Relaxed structures: Fm-3m YSe(100) on P213 PdGa(110)

6 cells of YSe(100) on 3 of PdGa(110), with [011] along [1-11]; the film is strained by +4.3% and −1.7% in the plane and −0.1% along its normal. The learned potential PET-MAD placed the film on the substrate, for up to three pairs of terminations. DFT then relaxed up to 6 Å on each side of the interface, with the rest of the substrate held and the rest of the film rigid, and the same atoms of each slab alone.

The interface (48 Ga, 48 Pd, 30 Se and 30 Y atoms), relaxed in r2SCAN+rVV10:
156
Lattice="4.8894 6.9147 0 -9.7789 6.9147 0 0 0 40.32" pbc="T T F"
Ga -1.315 1.845 6.661
Ga -6.205 8.759 6.661
Ga -1.315 8.759 6.661
Ga -3.192 3.65 6.922
Ga 1.698 3.65 6.922
Ga -3.192 10.565 6.922
Pd -5.578 4.193 7.595
Pd -0.689 4.193 7.595
Ga -4.187 6.311 7.613
Ga 0.703 6.311 7.613
Pd -5.578 11.108 7.595
Ga -4.187 13.225 7.613
Pd -6.681 6.895 8.241
Pd -1.791 6.895 8.241
Pd 3.098 6.895 8.241
Pd 0.712 1.762 8.542
Pd -4.177 8.677 8.542
Pd 0.712 8.677 8.542
Ga -1.686 2.374 9.337
Ga -6.576 9.289 9.337
Ga -1.686 9.289 9.337
Pd -3.15 4.474 9.362
Pd 1.739 4.474 9.362
Pd -3.15 11.389 9.362
Ga -5.672 5.191 9.942
Ga -0.783 5.191 9.942
Ga -5.672 12.105 9.942
Ga -8.101 6.936 10.351
Ga -3.211 6.936 10.351
Ga 1.678 6.936 10.351
Pd -0.711 0.714 11.022
Ga 0.761 2.801 11.026
Pd -5.601 7.629 11.022
Pd -0.711 7.629 11.022
Ga -4.128 9.716 11.026
Ga 0.761 9.716 11.026
Pd -1.731 3.446 11.762
Pd -6.621 10.361 11.762
Pd -1.731 10.361 11.762
Pd -4.193 5.186 12.002
Pd 0.696 5.186 12.002
Pd -4.193 12.101 12.002
Ga -6.566 5.829 12.747
Ga -1.677 5.829 12.747
Ga 3.212 5.829 12.747
Pd -8.03 7.899 12.747
Pd -3.141 7.899 12.747
Pd 1.749 7.899 12.747
Ga -0.768 1.729 13.389
Ga -5.657 8.643 13.389
Ga -0.768 8.643 13.389
Ga -3.212 3.457 13.833
Ga 1.677 3.457 13.833
Ga -3.212 10.372 13.833
Pd -0.704 4.172 14.448
Ga -4.138 6.274 14.441
Ga 0.767 6.27 14.448
Pd -5.601 4.184 14.46
Pd -5.59 11.097 14.467
Ga -4.132 13.192 14.45
Pd -1.741 6.93 15.137
Pd -6.641 6.928 15.178
Pd 3.156 6.914 15.18
Pd 0.685 1.719 15.5
Pd 0.711 8.645 15.479
Pd -4.195 8.659 15.48
Ga -1.698 2.343 16.222
Pd -3.148 4.425 16.191
Pd 1.71 4.427 16.184
Ga -6.604 9.261 16.184
Ga -1.7 9.299 16.182
Pd -3.15 11.392 16.206
Ga -0.771 5.149 16.764
Ga -5.629 5.203 16.781
Ga -5.65 12.068 16.799
Ga -3.266 6.916 17.144
Ga 1.629 6.889 17.197
Ga -8.137 6.932 17.253
Pd -0.746 7.601 17.808
Pd -0.772 0.675 17.978
Ga 0.678 2.731 18.047
Pd -5.579 7.678 17.957
Ga 0.735 9.673 18.002
Ga -4.121 9.785 17.988
Pd -6.709 10.255 18.602
Pd -1.675 10.382 18.637
Pd -1.829 3.289 18.735
Pd -4.137 5.203 18.831
Pd 0.674 5.072 18.851
Pd -4.216 12.101 18.916
Ga -1.691 5.739 19.345
Ga 3.099 5.668 19.369
Ga -6.567 5.823 19.375
Pd -3.031 7.947 19.471
Pd 1.505 7.738 19.637
Pd -8.057 7.821 19.639
Y -5.446 9.052 20.74
Y -1.028 1.411 20.872
Y -4.766 3.388 20.995
Y 0.942 4.783 21.611
Y -2.444 6.863 22.015
Se -2.761 9.773 22.035
Y -3.192 12.621 21.957
Se 0.447 7.573 22.078
Se -8.191 8.799 22.062
Se -1.898 3.951 22.172
Se 3.759 5.386 22.159
Se -5.219 6.216 22.162
Se 0.925 4.639 24.838
Se -1.498 1.178 24.91
Se -4.79 3.475 24.89
Se -8.05 5.778 24.897
Y -5.201 6.365 24.947
Se -2.326 6.925 24.92
Y 0.54 7.535 24.907
Y -8.421 8.651 24.925
Se -5.591 9.247 24.896
Y -2.755 9.802 24.898
Y -5.997 12.124 24.946
Y -1.936 4.046 24.954
Y -1.518 1.178 27.807
Y -4.778 3.483 27.807
Se -1.925 4.059 27.807
Y 0.927 4.635 27.807
Y -8.037 5.788 27.807
Se -5.185 6.364 27.807
Y -2.333 6.94 27.807
Se 0.519 7.516 27.807
Se -8.445 8.669 27.807
Y -5.593 9.245 27.807
Se -2.74 9.821 27.807
Se -6 12.126 27.807
Se -1.522 1.18 30.597
Se -4.782 3.485 30.597
Se 0.923 4.637 30.597
Se -8.041 5.79 30.597
Se -2.337 6.942 30.597
Se -5.596 9.247 30.597
Y -1.93 4.06 30.729
Y -5.19 6.365 30.729
Y 0.515 7.517 30.729
Y -8.449 8.67 30.729
Y -2.745 9.822 30.729
Y -6.005 12.127 30.729
Y -1.527 1.179 33.312
Y -4.786 3.484 33.312
Y 0.918 4.636 33.312
Y -8.046 5.789 33.312
Y -2.341 6.941 33.312
Y -5.601 9.246 33.312
Se -1.933 4.06 33.687
Se -5.193 6.365 33.687
Se 0.512 7.517 33.687
Se -8.452 8.67 33.687
Se -2.748 9.822 33.687
Se -6.008 12.127 33.687

The strained slab of Fm-3m YSe(100) alone (30 Se and 30 Y atoms), relaxed in r2SCAN+rVV10:
60
Lattice="4.8894 6.9147 0 -9.7789 6.9147 0 0 0 25.6" pbc="T T F"
Se -1.939 4.058 6.844
Se -5.199 6.363 6.844
Se 0.505 7.515 6.844
Se -8.458 8.668 6.844
Se -2.754 9.82 6.844
Se -6.014 12.125 6.844
Y -1.532 1.177 7.305
Y -4.792 3.482 7.305
Y 0.913 4.634 7.305
Y -8.051 5.787 7.305
Y -2.347 6.939 7.305
Y -5.606 9.244 7.305
Y -1.937 4.059 9.824
Y -5.197 6.363 9.824
Y 0.507 7.516 9.824
Y -8.457 8.668 9.824
Y -2.752 9.821 9.824
Y -6.012 12.126 9.824
Se -1.53 1.177 10.027
Se -4.79 3.482 10.027
Se 0.915 4.635 10.027
Se -8.049 5.787 10.027
Se -2.345 6.94 10.027
Se -5.604 9.245 10.027
Y -1.527 1.177 12.804
Y -4.787 3.482 12.804
Se -1.935 4.058 12.804
Y 0.918 4.635 12.804
Y -8.047 5.787 12.804
Se -5.194 6.363 12.804
Y -2.342 6.939 12.804
Se 0.51 7.516 12.804
Se -8.454 8.668 12.804
Y -5.602 9.244 12.804
Se -2.75 9.821 12.804
Se -6.009 12.126 12.804
Se -1.531 1.179 15.595
Se -4.791 3.484 15.595
Se 0.913 4.637 15.595
Se -8.05 5.789 15.595
Se -2.346 6.942 15.595
Se -5.606 9.247 15.595
Y -1.939 4.059 15.726
Y -5.199 6.364 15.726
Y 0.506 7.517 15.726
Y -8.458 8.669 15.726
Y -2.754 9.822 15.726
Y -6.014 12.127 15.726
Y -1.536 1.179 18.309
Y -4.795 3.483 18.309
Y 0.909 4.636 18.309
Y -8.055 5.788 18.309
Y -2.351 6.941 18.309
Y -5.61 9.246 18.309
Se -1.942 4.059 18.684
Se -5.202 6.364 18.684
Se 0.503 7.517 18.684
Se -8.461 8.669 18.684
Se -2.757 9.822 18.684
Se -6.017 12.127 18.684

The interface (48 Ga, 48 Pd, 30 Se and 30 Y atoms), relaxed in r2SCAN+rVV10:
156
Lattice="4.8894 6.9147 0 -9.7789 6.9147 0 0 0 40.32" pbc="T T F"
Ga -3.08 3.571 6.55
Ga 1.809 3.571 6.55
Ga -3.08 10.486 6.55
Pd -5.529 4.178 7.186
Pd -0.64 4.178 7.186
Ga -4.182 6.335 7.181
Ga 0.708 6.335 7.181
Pd -5.529 11.092 7.186
Ga -4.182 13.249 7.181
Pd -6.639 6.857 7.86
Pd -1.75 6.857 7.86
Pd 3.14 6.857 7.86
Pd 0.76 1.762 8.078
Pd -4.129 8.677 8.078
Pd 0.76 8.677 8.078
Ga -1.638 2.327 8.685
Ga -6.527 9.242 8.685
Ga -1.638 9.242 8.685
Pd -3.142 4.474 8.937
Pd 1.747 4.474 8.937
Pd -3.142 11.389 8.937
Ga -5.647 5.168 9.499
Ga -0.758 5.168 9.499
Ga -5.647 12.082 9.499
Ga -8.1 6.951 9.886
Ga -3.211 6.951 9.886
Ga 1.679 6.951 9.886
Ga 0.773 2.796 10.533
Ga -4.116 9.71 10.533
Ga 0.773 9.71 10.533
Pd -0.705 0.719 10.556
Pd -5.594 7.634 10.556
Pd -0.705 7.634 10.556
Pd -1.717 3.437 11.26
Pd -6.606 10.352 11.26
Pd -1.717 10.352 11.26
Pd -4.165 5.189 11.585
Pd 0.725 5.189 11.585
Pd -4.165 12.104 11.585
Ga -6.566 5.829 12.259
Ga -1.677 5.829 12.259
Ga 3.212 5.829 12.259
Pd -8.03 7.899 12.259
Pd -3.141 7.899 12.259
Pd 1.749 7.899 12.259
Ga -0.768 1.729 12.902
Ga -5.657 8.643 12.902
Ga -0.768 8.643 12.902
Ga -3.212 3.457 13.344
Ga 1.677 3.457 13.344
Ga -3.212 10.372 13.344
Pd -5.585 4.202 13.987
Pd -0.696 4.202 13.987
Ga -4.122 6.272 13.987
Ga 0.768 6.272 13.987
Pd -5.585 11.116 13.987
Ga -4.122 13.187 13.987
Pd -6.627 6.91 14.647
Pd -1.725 6.902 14.627
Pd 3.153 6.913 14.648
Pd 0.715 1.744 14.984
Pd -4.182 8.652 14.972
Pd 0.721 8.655 14.978
Ga -1.695 2.383 15.672
Pd -3.148 4.436 15.746
Ga -6.583 9.303 15.683
Ga -1.7 9.288 15.663
Pd 1.738 4.442 15.764
Pd -3.155 11.352 15.758
Ga -5.646 5.133 16.335
Ga -0.758 5.148 16.353
Ga -5.661 12.072 16.351
Ga -8.145 6.859 16.675
Ga -3.209 6.85 16.672
Ga 1.698 6.871 16.732
Pd -0.676 7.617 17.228
Pd -0.729 0.725 17.284
Pd -5.587 7.62 17.258
Ga 0.736 2.906 17.549
Ga -4.15 9.825 17.521
Ga 0.77 9.783 17.56
Pd -1.755 3.438 18.268
Pd -6.648 10.401 18.314
Pd -1.732 10.354 18.261
Pd -4.28 5.23 18.48
Pd 0.634 5.246 18.524
Pd -4.303 12.211 18.514
Ga -6.706 5.831 18.942
Pd -3.1 7.919 18.975
Pd -7.984 7.961 18.965
Ga -1.834 5.775 19.07
Pd 1.683 7.924 19.117
Ga 3.076 5.801 19.157
Ga -0.672 1.565 19.585
Ga -0.725 8.416 19.585
Ga -5.464 8.482 19.561
Y -5.51 4.323 21.18
Y 0.24 5.714 21.315
Y -8.831 6.741 21.405
Y -6.404 10.21 21.559
Y -3.221 7.859 21.751
Y -2.287 2.06 21.91
Se -2.725 4.948 22.203
Se -3.507 10.76 22.176
Se 0.608 2.844 22.26
Se 3.014 6.106 22.295
Se -6.024 7.111 22.286
Se -0.315 8.471 22.351
Se -2.31 2.089 24.968
Y 0.529 2.698 25.042
Se -5.577 4.387 25.004
Y -2.728 4.966 25.044
Se 0.116 5.565 24.982
Se -8.848 6.714 24.969
Se -3.144 7.855 24.954
Se -6.377 10.149 24.956
Y -3.53 10.75 25.017
Y 2.966 6.118 25.091
Y -5.995 7.26 25.067
Y -0.272 8.432 25.122
Y -2.319 2.092 27.92
Se 0.533 2.668 27.92
Y -5.578 4.397 27.92
Se -2.726 4.973 27.92
Y 0.126 5.55 27.92
Se 2.978 6.126 27.92
Y -8.838 6.702 27.92
Se -5.986 7.278 27.92
Y -3.134 7.854 27.92
Se -0.282 8.431 27.92
Y -6.393 10.159 27.92
Se -3.541 10.736 27.92
Se -2.323 2.094 30.71
Se -5.582 4.399 30.71
Se 0.122 5.552 30.71
Se -8.842 6.704 30.71
Se -3.138 7.857 30.71
Se -6.397 10.162 30.71
Y 0.529 2.669 30.842
Y -2.731 4.974 30.842
Y 2.974 6.127 30.842
Y -5.99 7.279 30.842
Y -0.286 8.432 30.842
Y -3.546 10.736 30.842
Y -2.327 2.093 33.425
Y -5.587 4.398 33.425
Y 0.117 5.551 33.425
Y -8.847 6.703 33.425
Y -3.142 7.856 33.425
Y -6.402 10.161 33.425
Se 0.526 2.67 33.8
Se -2.734 4.974 33.8
Se 2.971 6.127 33.8
Se -5.993 7.279 33.8
Se -0.289 8.432 33.8
Se -3.549 10.737 33.8

The interface (48 Ga, 48 Pd, 30 Se and 30 Y atoms), relaxed in r2SCAN+rVV10:
156
Lattice="4.8894 6.9147 0 -9.7789 6.9147 0 0 0 40.32" pbc="T T F"
Pd -5.523 4.22 6.731
Pd -0.634 4.22 6.731
Ga -4.102 6.286 6.66
Ga 0.788 6.286 6.66
Pd -5.523 11.134 6.731
Ga -4.102 13.201 6.66
Pd -6.585 6.853 7.281
Pd -1.695 6.853 7.281
Pd 3.194 6.853 7.281
Pd 0.72 1.734 7.554
Pd -4.17 8.649 7.554
Pd 0.72 8.649 7.554
Ga -1.718 2.341 7.991
Ga -6.607 9.256 7.991
Ga -1.718 9.256 7.991
Pd -3.146 4.461 8.272
Pd 1.743 4.461 8.272
Pd -3.146 11.376 8.272
Ga -5.694 5.167 8.961
Ga -0.805 5.167 8.961
Ga -5.694 12.082 8.961
Ga -8.092 6.941 9.3
Ga -3.203 6.941 9.3
Ga 1.686 6.941 9.3
Ga 0.766 2.805 9.914
Ga -4.123 9.72 9.914
Ga 0.766 9.72 9.914
Pd -0.718 0.729 9.968
Pd -5.607 7.644 9.968
Pd -0.718 7.644 9.968
Pd -1.733 3.431 10.665
Pd -6.623 10.345 10.665
Pd -1.733 10.345 10.665
Pd -4.156 5.184 10.973
Pd 0.734 5.184 10.973
Pd -4.156 12.099 10.973
Ga -6.566 5.829 11.663
Ga -1.677 5.829 11.663
Ga 3.212 5.829 11.663
Pd -8.03 7.899 11.663
Pd -3.141 7.899 11.663
Pd 1.749 7.899 11.663
Ga -0.768 1.729 12.306
Ga -5.657 8.643 12.306
Ga -0.768 8.643 12.306
Ga -3.212 3.457 12.749
Ga 1.677 3.457 12.749
Ga -3.212 10.372 12.749
Pd -5.585 4.202 13.392
Pd -0.696 4.202 13.392
Ga -4.122 6.272 13.392
Ga 0.768 6.272 13.392
Pd -5.585 11.116 13.392
Ga -4.122 13.187 13.392
Pd -6.638 6.915 14.136
Pd -1.749 6.915 14.136
Pd 3.141 6.915 14.136
Pd 0.721 1.723 14.385
Pd -4.185 8.646 14.382
Pd 0.714 8.638 14.367
Ga -1.693 2.351 15.055
Pd -3.141 4.473 15.124
Pd 1.776 4.468 15.143
Ga -6.575 9.296 15.117
Ga -1.693 9.296 15.079
Pd -3.161 11.369 15.138
Ga -5.65 5.186 15.743
Ga -0.695 5.214 15.725
Ga -5.651 12.091 15.817
Ga -8.102 6.88 16.211
Ga -3.229 6.912 16.187
Ga 1.706 6.896 16.189
Pd -0.682 0.722 16.839
Ga 0.818 2.82 16.767
Pd -5.61 7.64 16.777
Pd -0.698 7.662 16.759
Ga -4.17 9.744 16.804
Ga 0.748 9.765 16.789
Pd -1.643 3.471 17.43
Pd -1.746 10.384 17.59
Pd -6.667 10.362 17.828
Pd -4.252 5.18 17.894
Pd 0.688 5.282 17.949
Pd -4.238 12.117 17.951
Ga -1.705 5.813 18.417
Pd 1.75 7.983 18.498
Ga -6.664 5.833 18.559
Pd -3.188 7.779 18.662
Pd -8.108 7.941 18.657
Ga 3.203 5.813 18.766
Ga -0.728 8.525 19.118
Ga -0.81 1.581 19.206
Ga -5.639 8.408 19.171
Ga -3.506 10.172 19.394
Ga -3.235 3.422 19.471
Ga 0.987 3.404 19.462
Y -4.294 5.999 20.771
Y 1.215 6.714 20.96
Y -5.206 11.416 21.276
Y -7.677 7.876 21.552
Y -2.045 9.069 21.731
Y -1.319 3.255 21.773
Se -7.111 5.101 22.049
Se 1.742 3.903 22.076
Se -1.592 6.133 22.056
Se 4.125 7.258 22.126
Se -4.871 8.529 22.243
Se 0.824 9.355 22.242
Se -1.152 3.257 24.835
Se -7.702 7.88 24.823
Se -5.216 11.328 24.848
Y 1.697 3.849 24.932
Se -4.407 5.558 24.89
Y -1.565 6.137 24.904
Se 1.279 6.697 24.897
Y 4.116 7.284 24.933
Se -1.987 9.03 24.852
Y -2.363 11.928 24.888
Y -4.855 8.423 24.987
Y 0.888 9.593 24.957
Y -1.157 3.257 27.796
Se 1.695 3.833 27.796
Y -4.417 5.562 27.796
Se -1.565 6.138 27.796
Y 1.287 6.714 27.796
Se 4.14 7.29 27.796
Y -7.677 7.867 27.796
Se -4.824 8.443 27.796
Y -1.972 9.019 27.796
Se 0.88 9.595 27.796
Y -5.232 11.324 27.796
Se -2.38 11.9 27.796
Se -1.161 3.259 30.586
Se -4.421 5.564 30.586
Se 1.283 6.716 30.586
Se -7.681 7.869 30.586
Se -1.976 9.021 30.586
Se -5.236 11.326 30.586
Y 1.69 3.834 30.718
Y -1.569 6.139 30.718
Y 4.135 7.291 30.718
Y -4.829 8.444 30.718
Y 0.875 9.596 30.718
Y -2.384 11.901 30.718
Y -1.166 3.258 33.301
Y -4.425 5.563 33.301
Y 1.279 6.715 33.301
Y -7.685 7.868 33.301
Y -1.981 9.02 33.301
Y -5.24 11.325 33.301
Se 1.687 3.834 33.676
Se -1.572 6.139 33.676
Se 4.132 7.291 33.676
Se -4.832 8.444 33.676
Se 0.872 9.596 33.676
Se -2.387 11.901 33.676
